Relaxed structures from a DFT study of SF6 adsorbed on bare Si(100), with buckled dimers (p(2×2))

They can include metastable forms and reference structures, such as a clean host or a free molecule. Learned potentials proposed many of the starting structures, and made any amorphous part.

A slab (F6H16SSi56), relaxed in r2SCAN+rVV10 with the first 32 atoms held:
79
Lattice="10.8715 0 0 0 10.8715 0 0 0 30" pbc="T T F"
H 0.814 0.797 5.007
H 6.227 0.815 5
H 1.92 1.904 5.007
H 7.338 1.927 5
H 3.515 3.532 5.007
H 8.969 3.509 5
H 4.622 4.638 5.007
H 10.08 4.62 5
H 6.25 6.233 5.007
H 0.791 6.251 5
H 7.356 7.339 5.007
H 1.903 7.362 5
H 3.533 8.945 5
H 8.951 8.968 5.007
H 4.644 10.056 5
H 10.057 10.074 5.007
Si 0 0 5.929
Si 5.436 0 5.929
Si 2.718 2.718 5.929
Si 8.154 2.718 5.929
Si 0 5.436 5.929
Si 5.436 5.436 5.929
Si 2.718 8.154 5.929
Si 8.154 8.154 5.929
Si 4.077 1.359 7.287
Si 9.513 1.359 7.287
Si 1.359 4.077 7.287
Si 6.795 4.077 7.287
Si 4.077 6.795 7.287
Si 9.513 6.795 7.287
Si 1.359 9.513 7.287
Si 6.795 9.513 7.287
Si 8.145 0.009 8.645
Si 5.483 2.67 8.642
Si 10.824 2.766 8.642
Si 2.709 5.444 8.645
Si 8.163 5.427 8.644
Si 0.048 8.106 8.642
Si 5.389 8.203 8.642
Si 2.727 10.863 8.644
Si 1.335 1.384 9.899
Si 4.101 4.052 9.902
Si 6.771 6.819 9.898
Si 9.537 9.487 9.899
Si 6.817 1.337 10.101
Si 9.489 4.099 10.1
Si 1.382 6.772 10.1
Si 4.056 9.538 10.1
Si 0.001 0 11.224
Si 2.716 2.717 11.23
Si 5.436 5.437 11.225
Si 8.153 8.153 11.226
Si 5.437 0.001 11.512
Si 8.153 2.717 11.509
Si 10.869 5.436 11.506
Si 2.719 8.157 11.505
Si 9.663 1.356 12.758
Si 4.078 1.511 12.766
Si 1.349 3.923 12.761
Si 6.647 4.08 12.759
Si 4.229 6.801 12.755
Si 9.518 6.949 12.76
Si 6.795 9.361 12.762
Si 1.209 9.513 12.758
Si 2.018 0.7 13.496
Si 3.406 4.746 13.481
Si 7.459 6.139 13.491
Si 8.859 10.165 13.488
Si 0.44 2.269 14.22
Si 4.978 3.184 14.204
Si 5.883 7.707 14.217
Si 10.435 8.596 14.223
F 5.826 0.133 15.894
F 7.672 1.376 15.981
F 7.762 10.084 16.5
S 6.906 0.443 17.001
F 6.058 1.669 17.491
F 6.147 10.375 18.005
F 7.992 0.748 18.094

A slab (F6H16SSi56), relaxed in r2SCAN+rVV10 with the first 32 atoms held:
79
Lattice="10.8715 0 0 0 10.8715 0 0 0 30" pbc="T T F"
H 0.814 0.797 5.007
H 6.227 0.815 5
H 1.92 1.904 5.007
H 7.338 1.927 5
H 3.515 3.532 5.007
H 8.969 3.509 5
H 4.622 4.638 5.007
H 10.08 4.62 5
H 6.25 6.233 5.007
H 0.791 6.251 5
H 7.356 7.339 5.007
H 1.903 7.362 5
H 3.533 8.945 5
H 8.951 8.968 5.007
H 4.644 10.056 5
H 10.057 10.074 5.007
Si 0 0 5.929
Si 5.436 0 5.929
Si 2.718 2.718 5.929
Si 8.154 2.718 5.929
Si 0 5.436 5.929
Si 5.436 5.436 5.929
Si 2.718 8.154 5.929
Si 8.154 8.154 5.929
Si 4.077 1.359 7.287
Si 9.513 1.359 7.287
Si 1.359 4.077 7.287
Si 6.795 4.077 7.287
Si 4.077 6.795 7.287
Si 9.513 6.795 7.287
Si 1.359 9.513 7.287
Si 6.795 9.513 7.287
Si 8.145 0.009 8.646
Si 5.485 2.669 8.641
Si 10.824 2.767 8.642
Si 2.708 5.446 8.646
Si 8.163 5.428 8.643
Si 0.047 8.107 8.643
Si 5.387 8.202 8.642
Si 2.726 10.863 8.644
Si 1.333 1.382 9.9
Si 4.101 4.051 9.898
Si 6.771 6.82 9.898
Si 9.536 9.488 9.903
Si 6.817 1.337 10.101
Si 9.491 4.103 10.1
Si 1.379 6.773 10.102
Si 4.052 9.535 10.1
Si 10.87 0.002 11.229
Si 2.715 2.719 11.223
Si 5.437 5.435 11.221
Si 8.151 8.153 11.228
Si 5.432 0 11.505
Si 8.154 2.722 11.506
Si 10.87 5.439 11.511
Si 2.716 8.154 11.51
Si 9.665 1.371 12.761
Si 4.078 1.512 12.756
Si 1.36 3.928 12.759
Si 6.642 4.075 12.759
Si 4.23 6.793 12.754
Si 9.509 6.947 12.766
Si 6.785 9.361 12.758
Si 1.208 9.514 12.765
Si 2.018 0.704 13.493
Si 3.426 4.731 13.482
Si 7.447 6.136 13.494
Si 8.841 10.186 13.48
Si 0.448 2.279 14.222
Si 4.995 3.158 14.22
Si 5.873 7.708 14.22
Si 10.406 8.621 14.206
F 2.302 6.996 15.777
F 0.521 5.704 16.123
F 2.563 4.913 16.523
S 1.74 6.174 17.005
F 0.924 7.428 17.474
F 2.966 6.637 17.871
F 1.185 5.347 18.218

A slab (F6H16SSi56), relaxed in r2SCAN+rVV10 with the first 32 atoms held:
79
Lattice="10.8715 0 0 0 10.8715 0 0 0 30" pbc="T T F"
H 0.814 0.797 5.007
H 6.227 0.815 5
H 1.92 1.904 5.007
H 7.338 1.927 5
H 3.515 3.532 5.007
H 8.969 3.509 5
H 4.622 4.638 5.007
H 10.08 4.62 5
H 6.25 6.233 5.007
H 0.791 6.251 5
H 7.356 7.339 5.007
H 1.903 7.362 5
H 3.533 8.945 5
H 8.951 8.968 5.007
H 4.644 10.056 5
H 10.057 10.074 5.007
Si 0 0 5.929
Si 5.436 0 5.929
Si 2.718 2.718 5.929
Si 8.154 2.718 5.929
Si 0 5.436 5.929
Si 5.436 5.436 5.929
Si 2.718 8.154 5.929
Si 8.154 8.154 5.929
Si 4.077 1.359 7.287
Si 9.513 1.359 7.287
Si 1.359 4.077 7.287
Si 6.795 4.077 7.287
Si 4.077 6.795 7.287
Si 9.513 6.795 7.287
Si 1.359 9.513 7.287
Si 6.795 9.513 7.287
Si 8.145 0.01 8.645
Si 5.483 2.671 8.642
Si 10.824 2.766 8.642
Si 2.709 5.445 8.645
Si 8.163 5.427 8.644
Si 0.049 8.106 8.642
Si 5.388 8.202 8.642
Si 2.727 10.863 8.645
Si 1.335 1.384 9.901
Si 4.101 4.052 9.901
Si 6.769 6.818 9.898
Si 9.538 9.49 9.899
Si 6.817 1.337 10.1
Si 9.49 4.099 10.101
Si 1.383 6.773 10.101
Si 4.054 9.535 10.101
Si 0.001 0 11.227
Si 2.718 2.718 11.229
Si 5.435 5.436 11.226
Si 8.153 8.154 11.22
Si 5.434 0.002 11.508
Si 8.154 2.718 11.509
Si 0.002 5.434 11.508
Si 2.718 8.154 11.51
Si 9.666 1.364 12.761
Si 4.077 1.51 12.765
Si 1.359 3.927 12.765
Si 6.641 4.073 12.761
Si 4.228 6.795 12.761
Si 9.512 6.944 12.752
Si 6.795 9.363 12.753
Si 1.208 9.513 12.762
Si 2.017 0.7 13.498
Si 3.419 4.737 13.499
Si 7.455 6.132 13.486
Si 8.852 10.176 13.485
Si 0.445 2.274 14.223
Si 4.99 3.163 14.223
Si 5.89 7.707 14.205
Si 10.418 8.601 14.204
F 2.735 7.128 16.194
F 2.569 9.347 16.287
F 4.241 8.314 17.329
F 1.11 8.072 17.387
S 2.676 8.193 17.36
F 2.785 7.037 18.421
F 2.614 9.259 18.514

A slab (F6H16SSi56), relaxed in r2SCAN+rVV10 with the first 32 atoms held:
79
Lattice="10.8715 0 0 0 10.8715 0 0 0 30" pbc="T T F"
H 0.814 0.797 5.007
H 6.227 0.815 5
H 1.92 1.904 5.007
H 7.338 1.927 5
H 3.515 3.532 5.007
H 8.969 3.509 5
H 4.622 4.638 5.007
H 10.08 4.62 5
H 6.25 6.233 5.007
H 0.791 6.251 5
H 7.356 7.339 5.007
H 1.903 7.362 5
H 3.533 8.945 5
H 8.951 8.968 5.007
H 4.644 10.056 5
H 10.057 10.074 5.007
Si 0 0 5.929
Si 5.436 0 5.929
Si 2.718 2.718 5.929
Si 8.154 2.718 5.929
Si 0 5.436 5.929
Si 5.436 5.436 5.929
Si 2.718 8.154 5.929
Si 8.154 8.154 5.929
Si 4.077 1.359 7.287
Si 9.513 1.359 7.287
Si 1.359 4.077 7.287
Si 6.795 4.077 7.287
Si 4.077 6.795 7.287
Si 9.513 6.795 7.287
Si 1.359 9.513 7.287
Si 6.795 9.513 7.287
Si 8.13 0.019 8.643
Si 5.474 2.687 8.648
Si 10.832 2.753 8.639
Si 2.715 5.44 8.648
Si 8.174 5.418 8.645
Si 0.029 8.116 8.641
Si 5.406 8.192 8.638
Si 2.727 10.863 8.646
Si 1.337 1.377 9.917
Si 4.102 4.064 9.937
Si 6.788 6.811 9.905
Si 9.504 9.492 9.902
Si 6.811 1.358 10.098
Si 9.498 4.075 10.093
Si 1.368 6.77 10.074
Si 4.078 9.536 10.08
Si 10.821 0.02 11.212
Si 5.476 5.433 11.247
Si 8.147 8.149 11.241
Si 2.711 2.715 11.263
Si 2.728 8.146 11.447
Si 5.428 0.02 11.5
Si 8.157 2.716 11.521
Si 0.024 5.405 11.483
Si 4.158 6.754 12.725
Si 9.45 6.824 12.697
Si 6.862 9.454 12.734
Si 1.296 9.586 12.656
Si 9.644 1.329 12.769
Si 4.085 1.512 12.795
Si 1.347 3.922 12.795
Si 6.684 4.112 12.771
Si 2.007 0.76 13.528
Si 3.414 4.691 13.518
Si 10.349 8.671 13.808
Si 7.666 5.912 13.932
Si 5.971 7.636 13.941
Si 8.663 10.401 13.935
Si 0.399 2.286 14.233
Si 5.027 3.168 14.209
F 0.727 6.505 15.038
F 8.086 5.58 15.446
F 5.565 8.023 15.445
F 2.007 8.345 15.508
F 8.268 10.733 15.451
S 0.444 8.077 15.761
F 0.327 9.731 16.2
